Relaxed structures: Al0.8125Ga0.1875N/In0.0625Al0.9375N on AlN(10−10)

Each layer is strained to the substrate's lattice, and an alloy is one quasirandom cell.

A superlattice of the two layers (Al56Ga6In2N64), relaxed in r2SCAN:
128
Lattice="9.94 0 0 0 6.204 0 0 0 21.7419" pbc="T T T"
N 0.616 1.499 0.902
Al 3.718 1.547 0.889
N 5.605 1.55 0.886
Al 8.664 1.547 0.888
N 0.614 4.71 0.892
Al 3.718 4.658 0.887
N 5.604 4.655 0.884
Al 8.664 4.659 0.885
N 3.133 0 1.8
Al 6.178 0 1.796
N 8.056 0 1.757
Ga 1.222 3.109 1.791
N 3.176 3.103 1.799
Al 6.189 3.103 1.791
N 8.088 3.103 1.792
Al 1.239 6.202 1.811
N 0.596 3.141 3.615
Al 3.732 3.108 3.602
N 5.615 3.105 3.594
Al 8.651 3.106 3.6
N 0.678 6.168 3.587
Al 3.719 6.198 3.601
N 5.608 6.2 3.598
Ga 8.67 6.201 3.598
Ga 1.241 1.558 4.507
N 3.191 1.554 4.514
Al 6.178 1.552 4.508
N 8.064 1.582 4.527
Al 1.236 4.649 4.513
N 3.13 4.65 4.514
N 8.06 4.622 4.533
Al 6.182 4.652 4.512
N 5.615 1.549 6.314
N 0.596 1.581 6.321
Al 3.733 1.552 6.32
Al 8.65 1.552 6.314
N 0.619 4.622 6.283
Al 3.72 4.651 6.313
N 5.603 4.654 6.312
Al 8.664 4.651 6.312
Ga 1.224 0 7.224
N 3.177 0 7.233
Al 1.237 3.103 7.186
N 3.132 3.101 7.218
Al 6.18 3.104 7.218
N 8.058 3.105 7.183
Al 6.191 6.201 7.225
N 8.088 6.2 7.227
Al 3.73 0.004 9.038
N 5.612 0.002 9.028
Al 8.654 0.001 9.034
N 0.678 3.067 8.951
Al 3.716 3.096 9.023
N 5.605 3.099 9.02
Ga 8.673 3.099 9.021
N 0.603 0.032 9.054
Al 1.232 1.573 9.912
Al 6.185 1.553 9.935
Ga 1.238 4.63 9.917
Al 6.182 4.65 9.934
N 3.133 1.549 9.952
N 8.056 1.519 9.958
N 3.195 4.652 9.956
N 8.06 4.683 9.956
N 0.566 1.691 11.641
Al 3.764 1.57 11.743
N 5.643 1.565 11.744
Al 8.636 1.57 11.745
N 0.544 4.514 11.692
N 5.655 4.64 11.75
Al 3.777 4.634 11.754
Al 8.621 4.636 11.752
In 1.233 0.007 12.652
N 3.345 0 12.673
Al 6.191 0.003 12.668
N 8.102 0.005 12.679
Al 1.217 3.096 12.654
N 3.126 3.102 12.664
Al 6.201 3.099 12.681
N 8.074 3.098 12.694
Al 3.762 0 14.501
N 5.645 0 14.489
Al 8.637 0.001 14.503
N 0.652 3.098 14.471
Al 3.699 3.101 14.478
N 5.592 3.101 14.476
Al 8.68 3.101 14.481
N 0.568 0.001 14.616
Al 1.218 1.544 15.402
N 3.127 1.547 15.398
Al 6.2 1.56 15.387
N 8.076 1.565 15.392
Al 6.2 4.644 15.386
N 8.077 4.638 15.39
Al 1.217 4.658 15.398
N 3.127 4.656 15.397
N 0.568 1.439 17.133
N 0.569 4.764 17.131
Al 3.762 1.535 17.19
N 5.645 1.541 17.191
Al 8.638 1.536 17.194
Al 3.762 4.669 17.189
N 5.645 4.663 17.19
Al 8.638 4.668 17.194
Al 1.216 0 18.096
N 3.125 0 18.103
Al 6.2 0 18.119
N 8.075 0 18.13
N 3.345 3.102 18.122
Al 6.19 3.102 18.117
N 8.105 3.102 18.127
In 1.234 3.102 18.17
N 0.646 0.001 19.909
Al 3.699 0.001 19.913
N 5.592 0.001 19.912
Al 8.676 0 19.918
Al 3.767 3.102 19.949
N 5.65 3.102 19.938
Al 8.63 3.102 19.958
N 0.559 3.102 20.143
Al 6.195 1.538 20.834
N 8.077 1.534 20.835
N 3.122 1.554 20.83
N 3.122 4.651 20.828
Al 6.194 4.667 20.833
N 8.076 4.67 20.833
Al 1.218 1.53 20.873
Al 1.219 4.676 20.868
